Relaxed surfaces of ScSiO2N (Pna21)

Miller indices refer to the conventional cell with roughly a = 5.1 Å, b = 4.9 Å, c = 7.1 Å. A slab's termination, or an adsorbate's site, needn't be the most stable one. Unless it was free, the lattice is the bulk crystal's, which may come from another functional.

A (112) slab (20 N, 40 O, 20 Sc and 20 Si atoms), relaxed in r2SCAN with the first 39 atoms held:
100
Lattice="7.3324 0 0 -0.6273 10.0841 0 0 0 27.9567" pbc="T T F"
Sc 2.761 9.166 11.639
Si 1.667 1.459 11.676
Sc 6.311 9.075 11.726
Si 5.101 1.276 11.85
Si 1.604 6.334 11.834
O 6.509 6.972 11.808
N 3.296 5.85 11.874
Si 5.038 6.152 12.008
Sc 3.746 3.678 12.064
Sc -0.035 3.587 12.151
O 0.196 1.218 12.486
O 1.932 2.898 12.814
N 4.498 9.885 12.833
N 5.56 4.744 12.927
O 1.838 7.794 12.953
O 1 5.518 13.192
O 4.867 2.321 13.364
O 4.773 7.217 13.503
O 2.353 0.027 13.62
N 6.762 8.778 13.886
Sc 2.959 6.429 14.244
Sc 6.741 6.52 14.157
Si 5.019 8.897 14.194
O 3.156 4.326 14.326
N -0.057 3.204 14.392
Si 5.583 3.688 14.352
Si 1.122 8.714 14.368
Si 1.686 3.505 14.526
Sc 0.394 1.031 14.582
Sc 3.944 0.94 14.669
O 3.549 8.656 15.004
O 5.912 0.252 15.332
N 2.207 2.097 15.445
N 1.146 7.238 15.351
O 5.818 5.148 15.471
O 4.979 2.872 15.71
O 0.887 9.759 15.882
O 1.42 4.571 16.02
O 5.706 7.465 16.138
O 4.406 5.074 7.869
O 1.459 2.541 7.95
O 4.841 2.238 8.267
O 4.047 7.973 8.425
Si 4.941 3.857 8.744
O 1.574 5.216 8.651
O 1.807 9.833 8.825
Sc 2.958 1.711 9.035
Si 1.025 3.732 8.995
N 6.651 3.923 8.959
Sc 6.68 1.811 9.137
Sc 3.388 6.145 9.207
N 6.67 8.345 9.329
Si 5.01 8.656 9.459
Sc -0.262 6.105 9.62
Si 0.919 8.801 9.655
O 3.709 3.682 9.918
O 5.754 0.208 10.119
O 5.209 5.721 10.348
N 1.125 2.456 10.364
N 1.667 7.461 10.408
O 4.46 8.165 10.948
O 0.778 5.069 11.009
O 5.804 2.519 11.111
O 0.782 9.824 11.101
N 3.416 1.266 11.372
Si 1.633 6.159 16.55
Sc 3.473 3.843 16.6
N 3.357 6.203 16.563
Si 5.066 6.034 16.685
Si 2.25 0.963 16.805
Sc 6.87 3.78 16.836
N 3.915 0.625 17.004
Si 5.616 0.686 16.957
Sc 3.683 8.435 17.221
Sc 0.042 8.378 17.335
O 6.57 1.898 17.391
O 0.557 6.262 17.74
N 5.195 4.796 17.843
N 5.519 9.441 17.807
O 1.446 0.798 18.178
O 2.662 3.09 18.187
O 1.998 8.392 18.23
N 0.068 3.909 18.986
Si 1.693 3.615 19.438
Si 5.733 4.193 19.384
O 4.435 7.806 19.361
N -0.163 8.233 19.522
Si 5.625 8.945 19.459
Sc -0.083 1.626 19.558
Sc 3.306 1.502 19.683
O 5.122 2.75 19.782
O 2.348 5.037 19.794
Sc 0.415 6.138 19.906
Si 1.528 8.571 19.883
O 6.131 0.159 20.384
O 2.243 9.882 20.412
N 1.656 2.338 20.494
O 5.691 5.416 20.467
Sc 3.615 6.384 20.496
N 1.883 7.246 20.85
